Relaxed structures: Cu6Sn5 with Ag on 2 of 12 Cu sites and In on 2 of 10 Sn sites

The cell and atoms relaxed within their starting symmetry. The learned potential PET-MAD chose the sites of any additives.

The crystal (Ag2Cu10In2Sn8), relaxed in r2SCAN:
{"group": "C2/c", "cell": {"a": 11.123, "b": 7.348, "c": 9.94, "beta": 99.22}, "sites": [["Ag", "4a", 0, 0, 0], ["Cu", "4e", 0, 0.163, 0.25], ["Cu", "8f", 0.0992, 0.4762, 0.2014], ["Cu", "8f", 0.1983, 0.0018, 0.8888], ["In", "4e", 0, 0.2024, 0.75], ["Sn", "8f", 0.1097, 0.3481, 0.4652], ["Sn", "8f", 0.2189, 0.1617, 0.1469]]}
